Relaxed crystal structures

YbO (Fm-3m), relaxed in r2SCAN+rVV10:
{"group": "Fm-3m", "cell": {"a": 4.747}, "sites": [["Yb", "4a", 0, 0, 0], ["O", "4b", 0.5, 0.5, 0.5]]}
